Relaxed point defects in InGa2O3N (C2/m)

Each is one defect in a periodic cell, named by the atoms that it adds and removes. Nearby atoms may have rearranged, and its site needn't be the most stable one. Unless it was free, the lattice is the bulk crystal's, which may come from another functional.

One interstitial N atom (Ga24In12N13O36, charge +1), loosely relaxed in r2SCAN:
85
Lattice="0 -9.8278 0 8.7871 -4.9139 0.0479 -1.2098 0 11.2525" pbc="T T T"
N 8.325 -7.752 0.127
O 5.522 -11.395 0.605
O 5.3 -8.177 0.638
O 5.507 -4.984 0.59
Ga 7.522 -11.467 0.835
Ga 7.536 -4.982 0.832
N 0.816 -3.2 0.791
N 0.776 -9.824 1.104
N 0.768 -6.553 1.102
Ga 6.986 -8.137 1.283
In 4.181 -9.859 1.43
In 4.149 -6.484 1.438
In 4.457 -3.276 1.419
O 7.317 -13.117 1.821
Ga 1.073 -4.869 1.92
Ga 1.192 -1.63 1.946
O 7.454 -9.809 1.97
Ga 1.153 -8.186 1.994
O 7.336 -6.485 2.077
O 3.019 -4.793 2.145
O 3.089 -11.536 2.175
O 3.047 -8.181 2.218
O 4.994 -9.813 3.441
O 4.936 -6.52 3.47
O 5.014 -3.274 3.482
Ga 6.909 -13.093 3.694
Ga 6.857 -9.836 3.795
O 0.87 -4.874 3.826
O 0.878 -1.649 3.823
O 0.822 -8.185 3.854
Ga 6.8 -6.49 3.854
In 3.691 -4.881 4.244
In 3.764 -11.462 4.259
In 3.743 -8.178 4.273
N 7.39 -11.465 4.563
N 7.36 -8.17 4.582
N 7.389 -4.867 4.592
Ga 0.646 -9.83 4.835
Ga 0.644 -6.536 4.833
Ga 0.641 -3.258 4.845
O 2.675 -9.825 5.126
O 2.652 -6.533 5.135
O 2.671 -3.246 5.155
O 4.921 -11.446 6.149
O 4.902 -8.184 6.147
O 4.902 -4.9 6.134
Ga 6.942 -11.455 6.462
Ga 6.954 -8.186 6.479
Ga 6.944 -4.872 6.463
N 0.208 -9.816 6.741
N 0.192 -6.548 6.735
N 0.217 -3.268 6.759
In 3.84 -9.809 7.036
In 3.849 -6.543 7.026
In 3.846 -3.265 7.028
O 6.702 -6.527 7.4
O 6.731 -13.083 7.455
O 6.712 -9.812 7.457
Ga 0.683 -8.18 7.588
Ga 0.741 -4.93 7.554
Ga 0.746 -1.608 7.556
O 2.63 -11.444 7.819
O 2.575 -8.173 7.802
O 2.626 -4.915 7.822
O 4.499 -9.757 9.142
O 4.516 -6.611 9.129
O 4.498 -3.264 9.104
Ga 6.383 -13.095 9.316
Ga 6.403 -9.835 9.326
Ga 6.427 -6.523 9.26
O 0.369 -4.972 9.408
O 0.374 -1.579 9.408
O 0.278 -8.189 9.459
In 3.326 -11.424 9.879
In 3.161 -8.179 9.857
In 3.34 -4.946 9.874
N 7.104 -8.169 10.003
N 6.814 -11.46 10.188
N 6.812 -4.909 10.165
Ga 0.394 -3.278 10.239
Ga 0.055 -9.828 10.455
Ga 0.066 -6.555 10.455
O 2.094 -9.831 10.728
O 2.091 -6.534 10.724
O 2.246 -3.272 10.699

One interstitial N atom (Ga24In12N13O36, charge +3), loosely relaxed in r2SCAN:
85
Lattice="0 -9.8278 0 8.7871 -4.9139 0.0479 -1.2098 0 11.2525" pbc="T T T"
O 5.417 -11.452 0.526
O 5.555 -4.734 0.499
O 5.444 -8.213 0.583
Ga 7.246 -11.444 0.746
Ga 7.483 -4.978 0.7
Ga 7.534 -8.209 0.815
N 0.651 -9.953 1.084
N 0.775 -3.281 1.108
In 4.321 -9.82 1.385
In 4.682 -6.396 1.384
In 4.269 -3.205 1.398
N 1.445 -6.8 1.579
O 7.509 -13.007 1.845
O 7.504 -9.919 1.804
N 2.623 -7.181 1.767
O 7.136 -6.564 1.77
Ga 1.234 -1.667 2.002
Ga 1.321 -4.777 2.068
O 3.104 -11.397 2.198
Ga 0.581 -8.472 2.188
O 2.744 -8.418 2.248
O 3.195 -4.785 2.213
O 5.027 -9.765 3.395
O 5.039 -3.225 3.428
O 4.988 -6.594 3.467
Ga 6.931 -9.828 3.678
Ga 6.915 -6.562 3.706
Ga 6.86 -13.076 3.788
O 0.825 -1.637 3.843
O 0.879 -4.923 3.859
O 0.797 -8.229 3.988
In 3.804 -11.441 4.267
In 3.805 -4.893 4.278
In 3.858 -8.197 4.362
N 7.397 -8.198 4.526
N 7.371 -4.916 4.531
N 7.4 -11.437 4.559
Ga 0.668 -9.878 4.918
Ga 0.664 -6.542 4.885
Ga 0.667 -3.268 4.851
O 2.707 -9.819 5.134
O 2.695 -6.559 5.109
O 2.693 -3.253 5.108
O 4.916 -11.441 6.146
O 4.924 -8.18 6.219
O 4.905 -4.903 6.168
Ga 6.938 -8.192 6.448
Ga 6.936 -11.443 6.461
Ga 6.918 -4.904 6.457
N 0.175 -3.257 6.725
N 0.162 -9.837 6.763
N 0.199 -6.541 6.763
In 3.787 -6.529 7.046
In 3.826 -3.241 7.023
In 3.839 -9.831 7.075
O 6.714 -13.071 7.45
O 6.728 -6.55 7.433
O 6.71 -9.829 7.477
Ga 0.688 -4.878 7.539
Ga 0.694 -8.2 7.552
Ga 0.647 -1.638 7.601
O 2.547 -11.447 7.782
O 2.575 -8.193 7.818
O 2.57 -4.867 7.794
O 4.433 -6.525 9.13
O 4.471 -3.181 9.12
O 4.468 -9.849 9.172
Ga 6.37 -13.075 9.302
Ga 6.38 -9.803 9.331
Ga 6.328 -6.547 9.266
O 0.247 -8.204 9.406
O 0.21 -4.85 9.38
O 0.303 -1.625 9.475
In 3.093 -11.431 9.831
In 3.229 -4.84 9.828
In 3.212 -8.172 9.873
N 6.806 -4.904 10.103
N 6.793 -8.155 10.186
Ga 0.179 -6.521 10.196
N 6.948 -11.452 10.326
Ga 0.031 -9.824 10.444
Ga 0.045 -3.251 10.446
O 2.067 -6.474 10.665
O 2.057 -3.264 10.727
O 2.036 -9.771 10.768

One interstitial N atom (Ga24In12N13O36, charge -1), loosely relaxed in r2SCAN:
85
Lattice="0 -9.8278 0 8.7871 -4.9139 0.0479 -1.2098 0 11.2525" pbc="T T T"
O 5.407 -8.286 0.548
O 5.499 -4.898 0.513
O 5.394 -11.356 0.571
Ga 7.472 -11.425 0.822
N 1.668 -9.586 0.769
Ga 7.461 -8.221 0.817
Ga 7.511 -4.921 0.867
N 0.75 -6.538 1.131
N 0.748 -3.279 1.13
In 3.915 -9.802 1.28
In 4.486 -6.55 1.436
In 4.432 -3.246 1.421
N 0.497 -9.912 1.704
O 7.167 -13.043 1.782
O 7.378 -9.819 1.847
O 7.115 -6.617 1.805
Ga 1.285 -8.112 2.028
Ga 1.255 -4.914 1.973
Ga 1.189 -1.759 2.143
O 3.169 -4.898 2.155
O 3.073 -11.578 2.278
O 3.163 -7.999 2.326
O 4.967 -9.827 3.388
O 5.062 -6.495 3.547
O 5.047 -3.278 3.506
Ga 6.948 -13.08 3.679
Ga 6.835 -9.822 3.654
Ga 6.947 -6.555 3.713
O 0.875 -8.124 3.918
O 0.965 -4.905 3.864
O 0.849 -1.705 4.002
In 3.758 -4.899 4.245
In 3.829 -11.458 4.275
In 3.856 -8.168 4.297
N 7.395 -11.428 4.527
N 7.387 -8.218 4.545
N 7.439 -4.894 4.528
Ga 0.674 -9.805 4.828
Ga 0.679 -6.514 4.86
Ga 0.669 -3.328 4.903
O 2.701 -9.812 5.116
O 2.727 -6.532 5.174
O 2.728 -3.271 5.174
O 4.933 -11.436 6.172
O 4.937 -8.201 6.191
O 4.936 -4.904 6.158
Ga 6.948 -11.454 6.43
Ga 6.944 -8.19 6.447
Ga 6.956 -4.902 6.431
N 0.224 -9.82 6.745
N 0.199 -6.528 6.729
N 0.193 -3.287 6.763
In 3.776 -9.821 7.02
In 3.855 -6.521 7.04
In 3.864 -3.28 7.042
O 6.71 -13.096 7.427
O 6.817 -9.825 7.446
O 6.723 -6.534 7.431
Ga 0.722 -8.156 7.541
Ga 0.661 -4.915 7.633
Ga 0.719 -1.647 7.562
O 2.596 -11.493 7.789
O 2.596 -8.14 7.782
O 2.563 -4.902 7.833
O 4.541 -9.818 9.016
O 4.508 -6.494 9.106
O 4.504 -3.309 9.111
Ga 6.432 -13.103 9.322
Ga 6.406 -9.82 9.295
O 0.147 -8.106 9.327
Ga 6.432 -6.529 9.322
O 0.158 -1.682 9.366
O 0.259 -4.912 9.5
In 3.344 -11.476 9.845
In 3.342 -8.149 9.837
In 3.167 -4.904 9.893
N 6.781 -11.448 10.196
Ga 0.151 -9.793 10.232
N 6.788 -8.186 10.192
N 6.875 -4.903 10.238
O 2.175 -9.81 10.297
Ga 0.08 -6.57 10.503
Ga 0.074 -3.252 10.496
O 2.099 -6.577 10.734
O 2.09 -3.225 10.728

One interstitial N atom (Ga24In12N13O36, charge -3), loosely relaxed in r2SCAN:
85
Lattice="0 -9.8278 0 8.7871 -4.9139 0.0479 -1.2098 0 11.2525" pbc="T T T"
O 5.459 -8.205 0.094
O 5.521 -11.451 0.575
O 5.523 -4.938 0.574
Ga 7.577 -11.542 0.811
Ga 7.579 -4.835 0.811
Ga 7.374 -8.189 0.983
N 0.844 -9.75 1.071
N 0.843 -6.633 1.072
N 0.775 -3.278 1.133
In 4.323 -3.28 1.434
In 4.546 -9.728 1.46
In 4.55 -6.66 1.462
O 7.271 -13.103 1.845
O 7.67 -10.026 1.869
O 7.674 -6.349 1.869
Ga 1.138 -4.952 1.947
Ga 1.139 -1.603 1.947
Ga 1.325 -8.191 1.988
O 3.1 -11.428 2.111
O 3.1 -4.959 2.11
O 3.172 -8.195 2.237
N 6.013 -8.183 2.433
O 4.937 -3.277 3.498
Ga 6.803 -9.684 3.589
Ga 6.805 -6.686 3.591
Ga 6.851 -13.101 3.714
O 4.926 -10.078 3.683
O 4.927 -6.299 3.692
O 0.778 -8.191 3.81
O 1.004 -4.909 3.888
O 1.004 -1.644 3.887
In 3.555 -11.494 4.233
In 3.97 -8.189 4.231
In 3.551 -4.886 4.232
N 7.367 -11.414 4.519
N 7.367 -4.956 4.52
N 7.471 -8.184 4.682
Ga 0.601 -9.823 4.826
Ga 0.601 -6.558 4.826
Ga 0.617 -3.276 4.907
O 2.634 -9.747 5.149
O 2.632 -6.63 5.149
O 2.619 -3.274 5.241
O 4.856 -11.498 6.216
O 4.917 -8.192 6.202
O 4.855 -4.886 6.22
Ga 6.867 -11.437 6.405
Ga 6.867 -4.937 6.405
Ga 6.947 -8.189 6.517
N 0.146 -9.85 6.742
N 0.144 -6.537 6.743
N 0.194 -3.28 6.845
In 3.756 -9.845 6.992
In 3.756 -6.538 6.992
In 3.772 -3.277 7.089
O 6.741 -13.101 7.431
O 6.725 -9.833 7.482
O 6.726 -6.542 7.48
Ga 0.581 -8.193 7.551
Ga 0.624 -4.928 7.649
Ga 0.624 -1.631 7.648
O 2.494 -8.19 7.734
O 2.513 -11.461 7.849
O 2.513 -4.921 7.85
O 4.412 -9.872 9.026
O 4.412 -6.513 9.028
O 4.431 -3.278 9.137
Ga 6.325 -13.101 9.285
Ga 6.28 -9.81 9.347
Ga 6.281 -6.565 9.346
O 0.304 -8.192 9.44
O 0.237 -4.916 9.503
O 0.235 -1.644 9.502
In 3.027 -8.192 9.754
In 3.2 -11.45 9.923
In 3.2 -4.934 9.924
N 6.798 -4.898 10.15
N 6.797 -11.476 10.151
N 6.776 -8.186 10.219
Ga 0.085 -9.822 10.47
Ga 0.087 -6.562 10.472
Ga -0.005 -3.278 10.51
O 2.067 -9.852 10.742
O 2.072 -6.531 10.748
O 2.09 -3.277 10.736

One interstitial N atom (Ga24In12N13O36, charge +2, atomic moments summing to 0.8 μB), loosely relaxed in r2SCAN:
85
Lattice="0 -9.8278 0 8.7871 -4.9139 0.0479 -1.2098 0 11.2525" pbc="T T T"
N 8.322 -8.161 0.151
O 5.512 -11.371 0.615
O 5.287 -8.171 0.635
O 5.51 -4.973 0.612
N 0.798 -3.256 0.736
Ga 7.511 -11.435 0.84
Ga 7.515 -4.906 0.839
N 0.771 -9.811 1.099
N 0.766 -6.539 1.1
In 4.127 -9.863 1.422
Ga 6.922 -8.165 1.36
In 4.123 -6.477 1.423
In 4.448 -3.259 1.423
O 7.319 -13.085 1.829
O 7.458 -9.817 2.016
Ga 1.146 -8.174 2
O 7.447 -6.512 2.018
Ga 1.1 -4.903 1.97
Ga 1.116 -1.613 1.97
O 3.03 -11.555 2.152
O 3.038 -8.171 2.213
O 3.02 -4.785 2.151
O 4.977 -9.822 3.425
O 4.973 -6.522 3.425
O 5.009 -3.26 3.478
Ga 6.902 -13.084 3.705
Ga 6.834 -9.849 3.824
Ga 6.831 -6.488 3.826
O 0.871 -4.876 3.842
O 0.871 -1.65 3.839
O 0.814 -8.178 3.852
In 3.735 -11.463 4.254
In 3.762 -8.173 4.264
In 3.728 -4.882 4.252
N 7.391 -11.468 4.576
N 7.361 -8.168 4.566
N 7.392 -4.87 4.579
Ga 0.65 -9.817 4.842
Ga 0.649 -6.54 4.842
Ga 0.65 -3.263 4.857
O 2.671 -9.814 5.119
O 2.669 -6.531 5.12
O 2.678 -3.256 5.159
O 4.917 -11.443 6.148
O 4.907 -8.175 6.145
O 4.917 -4.908 6.145
Ga 6.942 -11.463 6.461
Ga 6.954 -8.173 6.464
Ga 6.946 -4.882 6.461
N 0.203 -9.813 6.739
N 0.2 -6.544 6.739
N 0.216 -3.263 6.757
In 3.832 -9.806 7.023
In 3.832 -6.541 7.022
In 3.856 -3.261 7.032
O 6.718 -9.805 7.433
O 6.718 -6.538 7.432
O 6.741 -13.087 7.458
Ga 0.75 -4.925 7.545
Ga 0.754 -1.601 7.547
Ga 0.679 -8.177 7.587
O 2.632 -11.44 7.837
O 2.571 -8.173 7.803
O 2.63 -4.906 7.836
O 4.517 -9.729 9.134
O 4.516 -6.615 9.132
O 4.527 -3.259 9.111
Ga 6.418 -13.085 9.319
Ga 6.406 -9.849 9.268
Ga 6.405 -6.492 9.267
O 0.326 -4.947 9.395
O 0.326 -1.575 9.396
O 0.242 -8.175 9.458
In 3.375 -11.409 9.877
In 3.159 -8.171 9.852
In 3.372 -4.935 9.875
N 7.108 -8.169 10.051
N 6.812 -11.431 10.192
N 6.811 -4.91 10.191
Ga 0.462 -3.261 10.21
Ga 0.07 -9.814 10.454
Ga 0.07 -6.534 10.455
O 2.089 -9.83 10.702
O 2.088 -6.513 10.703
O 2.272 -3.256 10.692

One interstitial N atom (Ga24In12N13O36, charge -2, atomic moments summing to 0.8 μB), loosely relaxed in r2SCAN:
85
Lattice="0 -9.8278 0 8.7871 -4.9139 0.0479 -1.2098 0 11.2525" pbc="T T T"
O 5.472 -8.199 0.23
O 5.515 -11.451 0.582
O 5.516 -4.937 0.581
Ga 7.578 -11.544 0.798
Ga 7.579 -4.832 0.797
Ga 7.467 -8.19 0.978
N 0.853 -9.756 1.065
N 0.852 -6.629 1.065
N 0.777 -3.278 1.133
In 4.331 -3.279 1.434
In 4.482 -9.774 1.473
In 4.483 -6.612 1.474
O 7.284 -13.103 1.839
O 7.66 -10.03 1.86
O 7.662 -6.347 1.856
Ga 1.322 -8.192 1.98
Ga 1.144 -4.956 1.952
Ga 1.146 -1.599 1.952
O 3.097 -11.439 2.136
O 3.096 -4.946 2.136
O 3.182 -8.194 2.24
N 6.032 -8.184 2.394
O 4.948 -3.276 3.497
Ga 6.821 -9.768 3.587
Ga 6.821 -6.608 3.585
Ga 6.857 -13.102 3.705
O 4.929 -10.046 3.662
O 4.928 -6.331 3.667
O 0.802 -8.192 3.811
O 0.971 -4.912 3.882
O 0.969 -1.642 3.881
In 3.588 -11.495 4.256
In 3.91 -8.188 4.26
In 3.583 -4.884 4.255
N 7.369 -11.434 4.527
N 7.369 -4.941 4.526
N 7.408 -8.186 4.602
Ga 0.607 -9.82 4.832
Ga 0.607 -6.562 4.832
Ga 0.604 -3.276 4.866
O 2.634 -9.762 5.158
O 2.631 -6.616 5.158
O 2.619 -3.273 5.228
O 4.853 -11.49 6.216
O 4.901 -8.191 6.201
O 4.853 -4.894 6.218
Ga 6.87 -11.444 6.417
Ga 6.87 -4.931 6.415
Ga 6.914 -8.189 6.479
N 0.145 -9.843 6.742
N 0.144 -6.544 6.742
N 0.161 -3.279 6.783
In 3.755 -9.845 7.017
In 3.754 -6.537 7.017
In 3.771 -3.277 7.086
O 6.723 -13.101 7.428
O 6.714 -9.826 7.47
O 6.714 -6.548 7.467
Ga 0.603 -8.192 7.56
Ga 0.617 -4.921 7.623
Ga 0.618 -1.637 7.624
O 2.509 -11.467 7.85
O 2.509 -8.19 7.765
O 2.508 -4.914 7.849
O 4.415 -9.849 9.061
O 4.415 -6.534 9.062
O 4.429 -3.278 9.137
Ga 6.325 -13.101 9.28
Ga 6.296 -9.81 9.341
Ga 6.297 -6.565 9.339
O 0.304 -8.192 9.442
O 0.239 -4.913 9.486
O 0.237 -1.647 9.487
In 3.08 -8.191 9.802
In 3.201 -11.455 9.922
In 3.199 -4.927 9.921
N 6.8 -11.476 10.145
N 6.8 -4.899 10.143
N 6.778 -8.186 10.223
Ga 0.085 -9.821 10.457
Ga 0.086 -6.564 10.459
Ga 0.01 -3.28 10.501
O 2.084 -3.276 10.745
O 2.083 -9.843 10.752
O 2.086 -6.538 10.756

One interstitial Ga atom (Ga25In12N12O36, charge +3), loosely relaxed in r2SCAN:
85
Lattice="0 -9.8278 0 8.7871 -4.9139 0.0479 -1.2098 0 11.2525" pbc="T T T"
O 5.649 -8.383 0.54
O 5.646 -4.726 0.549
O 5.381 -11.468 0.608
Ga 7.617 -8.24 0.74
Ga 7.612 -4.861 0.74
Ga 7.247 -11.46 0.79
N 0.78 -9.863 1.103
N 0.872 -6.554 1.061
N 0.784 -3.242 1.102
Ga 2.691 -6.551 1.275
In 4.238 -9.806 1.418
In 5.241 -6.558 1.447
In 4.234 -3.298 1.418
O 7.336 -6.551 1.794
O 7.536 -13.031 1.872
O 7.539 -9.892 1.874
Ga 1.223 -1.638 2.026
Ga 0.812 -8.263 2.066
Ga 0.821 -4.839 2.069
O 3.09 -11.463 2.231
O 3.087 -8.11 2.178
O 3.07 -4.986 2.18
O 5.012 -9.797 3.415
O 5.009 -3.307 3.414
O 5.129 -6.548 3.511
Ga 6.866 -13.092 3.739
Ga 6.87 -9.832 3.74
Ga 7.088 -6.548 3.798
O 0.878 -8.173 3.902
O 0.873 -4.932 3.905
O 0.714 -1.639 3.854
In 3.829 -11.464 4.27
In 3.789 -8.168 4.261
In 3.786 -4.932 4.261
N 7.37 -11.462 4.557
N 7.416 -8.228 4.575
N 7.417 -4.864 4.574
Ga 0.671 -9.816 4.908
Ga 0.654 -6.553 4.903
Ga 0.669 -3.287 4.909
O 2.672 -9.835 5.084
O 2.701 -6.549 5.131
O 2.671 -3.263 5.084
O 4.88 -11.467 6.166
O 4.891 -8.214 6.164
O 4.892 -4.89 6.164
Ga 6.904 -11.463 6.457
Ga 6.914 -8.206 6.469
Ga 6.913 -4.891 6.468
N 0.172 -9.819 6.794
N 0.164 -6.554 6.771
N 0.172 -3.289 6.795
In 3.738 -9.829 7.009
In 3.83 -6.551 7.041
In 3.737 -3.273 7.009
O 6.696 -6.548 7.425
O 6.719 -13.083 7.464
O 6.719 -9.841 7.464
Ga 0.667 -8.175 7.618
Ga 0.667 -4.932 7.618
Ga 0.631 -1.639 7.62
O 2.523 -11.465 7.8
O 2.557 -8.166 7.83
O 2.557 -4.936 7.831
O 4.382 -9.846 9.091
O 4.467 -6.552 9.142
O 4.381 -3.256 9.091
Ga 6.236 -13.126 9.269
Ga 6.237 -9.798 9.269
Ga 6.377 -6.549 9.281
O 0.348 -8.108 9.528
O 0.348 -4.999 9.528
O 0.298 -1.638 9.503
In 3.128 -11.464 9.859
In 3.235 -8.204 9.867
In 3.238 -4.899 9.868
N 6.851 -8.209 10.112
N 6.848 -4.886 10.112
N 6.609 -11.462 10.193
Ga -0.291 -6.552 10.322
Ga 0.089 -3.299 10.45
Ga 0.087 -9.805 10.451
O 2.077 -3.307 10.749
O 2.076 -9.793 10.751
O 2.466 -6.549 11.003

One interstitial Ga atom (Ga25In12N12O36, charge +1), loosely relaxed in r2SCAN:
85
Lattice="0 -9.8278 0 8.7871 -4.9139 0.0479 -1.2098 0 11.2525" pbc="T T T"
O 5.685 -8.46 0.513
O 5.683 -4.643 0.514
O 5.382 -11.467 0.613
Ga 7.257 -11.461 0.779
Ga 7.617 -8.265 0.75
Ga 7.615 -4.827 0.753
N 0.756 -9.865 1.097
N 1.085 -6.551 1.093
N 0.759 -3.238 1.097
Ga 2.974 -6.55 1.204
In 4.226 -9.796 1.424
In 4.225 -3.307 1.423
In 5.285 -6.553 1.516
O 7.325 -6.548 1.836
O 7.581 -12.996 1.875
O 7.58 -9.925 1.874
Ga 1.211 -1.637 2.013
Ga 0.965 -8.246 2.06
Ga 0.96 -4.857 2.059
O 3.084 -11.465 2.231
O 2.943 -8.287 2.261
O 2.94 -4.818 2.259
O 5.044 -9.81 3.423
O 5.045 -3.297 3.421
Ga 6.914 -13.084 3.721
Ga 6.913 -9.84 3.722
O 5.149 -6.553 3.673
Ga 7.078 -6.548 3.849
O 0.809 -8.175 3.922
O 0.808 -4.929 3.922
O 0.724 -1.638 3.853
In 3.838 -11.465 4.263
In 3.79 -8.177 4.259
In 3.791 -4.926 4.258
N 7.362 -11.462 4.577
N 7.418 -8.235 4.587
N 7.419 -4.86 4.587
Ga 0.674 -9.814 4.903
Ga 0.639 -6.551 4.905
Ga 0.674 -3.289 4.903
O 2.679 -9.843 5.105
O 2.676 -6.549 5.133
O 2.679 -3.258 5.104
O 4.878 -11.468 6.161
O 4.876 -8.205 6.185
O 4.876 -4.901 6.185
Ga 6.905 -11.465 6.462
Ga 6.909 -8.208 6.471
Ga 6.908 -4.893 6.471
N 0.177 -9.83 6.781
N 0.167 -6.555 6.779
N 0.177 -3.278 6.782
In 3.771 -9.831 7.037
In 3.779 -6.552 7.042
In 3.769 -3.274 7.036
O 6.68 -9.841 7.45
O 6.701 -6.55 7.427
O 6.681 -13.087 7.45
Ga 0.663 -8.191 7.616
Ga 0.663 -4.917 7.616
Ga 0.654 -1.639 7.614
O 2.541 -11.465 7.815
O 2.547 -8.193 7.84
O 2.546 -4.908 7.84
O 4.424 -9.85 9.11
O 4.454 -6.552 9.136
O 4.424 -3.252 9.109
Ga 6.32 -13.111 9.3
Ga 6.321 -9.813 9.299
Ga 6.353 -6.547 9.282
O 0.109 -8.203 9.426
O 0.107 -4.902 9.426
O 0.291 -1.637 9.48
In 3.159 -11.464 9.877
In 3.253 -8.186 9.899
In 3.255 -4.914 9.898
N 6.816 -8.175 10.123
N 6.814 -4.919 10.124
N 6.72 -11.461 10.239
Ga -0.081 -6.551 10.35
Ga 0.05 -9.828 10.441
Ga 0.051 -3.274 10.44
O 1.946 -6.548 10.477
O 2.054 -9.784 10.733
O 2.053 -3.316 10.731

One interstitial Ga atom (Ga25In12N12O36, charge +2, atomic moments summing to 0.9 μB), loosely relaxed in r2SCAN:
85
Lattice="0 -9.8278 0 8.7871 -4.9139 0.0479 -1.2098 0 11.2525" pbc="T T T"
O 5.636 -8.373 0.534
O 5.634 -4.729 0.534
O 5.391 -11.467 0.609
Ga 7.275 -11.463 0.778
Ga 7.618 -8.248 0.751
Ga 7.617 -4.85 0.75
N 0.771 -9.868 1.099
N 1 -6.554 1.093
N 0.774 -3.239 1.1
Ga 2.873 -6.551 1.227
In 4.232 -9.805 1.417
In 4.229 -3.297 1.416
In 5.283 -6.552 1.545
O 7.343 -6.549 1.834
O 7.551 -13.024 1.862
O 7.552 -9.901 1.862
Ga 1.219 -1.638 2.019
Ga 0.923 -8.254 2.059
Ga 0.92 -4.852 2.059
O 3.09 -11.464 2.235
O 2.988 -8.207 2.214
O 2.986 -4.897 2.212
O 5.029 -9.797 3.413
O 5.029 -3.308 3.412
O 5.143 -6.55 3.634
Ga 6.897 -13.088 3.72
Ga 6.897 -9.835 3.722
Ga 7.106 -6.547 3.846
O 0.842 -8.179 3.912
O 0.84 -4.927 3.912
O 0.706 -1.638 3.852
In 3.842 -11.464 4.268
In 3.785 -8.177 4.269
In 3.784 -4.924 4.268
N 7.366 -11.461 4.56
N 7.417 -8.238 4.586
N 7.418 -4.855 4.586
Ga 0.675 -9.814 4.909
Ga 0.642 -6.553 4.897
Ga 0.675 -3.29 4.908
O 2.679 -9.843 5.097
O 2.684 -6.549 5.128
O 2.678 -3.256 5.097
O 4.884 -11.467 6.16
O 4.881 -8.205 6.18
O 4.881 -4.899 6.18
Ga 6.908 -11.464 6.457
Ga 6.911 -8.207 6.475
Ga 6.91 -4.892 6.474
N 0.176 -9.829 6.785
N 0.166 -6.555 6.77
N 0.175 -3.28 6.785
In 3.77 -9.831 7.033
In 3.792 -6.551 7.041
In 3.769 -3.272 7.032
O 6.701 -6.548 7.431
O 6.69 -13.084 7.453
O 6.69 -9.842 7.454
Ga 0.664 -8.188 7.611
Ga 0.663 -4.921 7.61
Ga 0.652 -1.64 7.615
O 2.543 -11.465 7.809
O 2.549 -8.184 7.836
O 2.549 -4.917 7.836
O 4.418 -9.848 9.114
O 4.451 -6.551 9.142
O 4.418 -3.253 9.113
Ga 6.305 -13.108 9.292
Ga 6.307 -9.815 9.293
Ga 6.354 -6.547 9.283
O 0.175 -8.184 9.449
O 0.175 -4.922 9.448
O 0.301 -1.638 9.488
In 3.149 -11.464 9.87
In 3.248 -8.194 9.88
In 3.247 -4.906 9.879
N 6.82 -8.183 10.126
N 6.818 -4.91 10.126
N 6.708 -11.461 10.224
Ga -0.115 -6.552 10.348
Ga 0.062 -9.824 10.443
Ga 0.062 -3.28 10.442
O 2.027 -6.549 10.62
O 2.066 -9.784 10.741
O 2.065 -3.315 10.738

One interstitial In atom (Ga24In13N12O36, charge +3), loosely relaxed in r2SCAN:
85
Lattice="0 -9.8278 0 8.7871 -4.9139 0.0479 -1.2098 0 11.2525" pbc="T T T"
O 5.498 -11.583 0.517
O 5.659 -8.172 0.495
O 5.465 -4.83 0.519
In 2.364 -8.237 0.565
Ga 7.405 -11.451 0.741
Ga 7.368 -4.944 0.743
Ga 7.602 -8.186 0.818
N 0.777 -9.787 1.064
N 0.777 -6.631 1.084
N 0.801 -3.291 1.147
In 4.227 -3.277 1.416
In 4.76 -9.873 1.513
In 4.706 -6.518 1.517
O 7.264 -9.872 1.798
O 7.281 -6.508 1.806
O 7.347 -13.119 1.881
Ga 1.291 -4.962 1.991
Ga 1.298 -1.618 1.985
O 3.173 -11.381 2.18
Ga 0.4 -8.209 2.205
O 3.502 -8.2 2.225
O 3.165 -5.001 2.185
O 4.97 -3.282 3.446
O 5.128 -9.88 3.593
O 5.12 -6.509 3.589
Ga 7.028 -9.854 3.741
Ga 7.02 -6.533 3.736
Ga 6.768 -13.11 3.831
O 0.814 -4.961 3.823
O 0.825 -1.611 3.819
O 0.967 -8.206 3.911
In 3.783 -11.457 4.272
In 3.852 -8.197 4.302
In 3.783 -4.93 4.275
N 7.445 -8.191 4.539
N 7.44 -11.512 4.568
N 7.436 -4.88 4.57
Ga 0.672 -3.283 4.829
Ga 0.692 -9.845 4.911
Ga 0.691 -6.564 4.909
O 2.692 -9.831 5.136
O 2.687 -6.56 5.128
O 2.657 -3.279 5.087
O 4.901 -11.499 6.18
O 4.915 -8.192 6.209
O 4.897 -4.897 6.183
Ga 6.936 -8.19 6.433
Ga 6.921 -11.479 6.469
Ga 6.919 -4.909 6.469
N 0.186 -3.28 6.737
N 0.177 -9.829 6.79
N 0.178 -6.575 6.792
In 3.785 -9.846 7.017
In 3.765 -6.546 7.012
In 3.734 -3.281 7.02
O 6.759 -9.828 7.436
O 6.754 -6.555 7.443
O 6.735 -13.107 7.475
Ga 0.687 -8.203 7.625
Ga 0.64 -4.912 7.575
Ga 0.652 -1.654 7.58
O 2.531 -11.458 7.809
O 2.562 -8.2 7.85
O 2.521 -4.928 7.805
O 4.447 -9.886 9.075
O 4.418 -6.503 9.076
O 4.333 -3.281 9.105
Ga 6.272 -6.599 9.247
Ga 6.178 -13.096 9.253
Ga 6.306 -9.791 9.252
O 0.323 -4.924 9.482
O 0.341 -1.625 9.494
O 0.254 -8.221 9.561
In 3.412 -8.197 9.832
In 3.116 -11.461 9.872
In 3.099 -4.928 9.869
N 6.692 -11.46 10.121
N 6.841 -8.184 10.142
N 6.637 -4.926 10.12
Ga -0.278 -9.923 10.29
Ga -0.199 -6.481 10.31
Ga 0.062 -3.279 10.48
O 2.17 -6.657 10.833
O 2.034 -3.279 10.754
O 2.267 -9.738 10.867
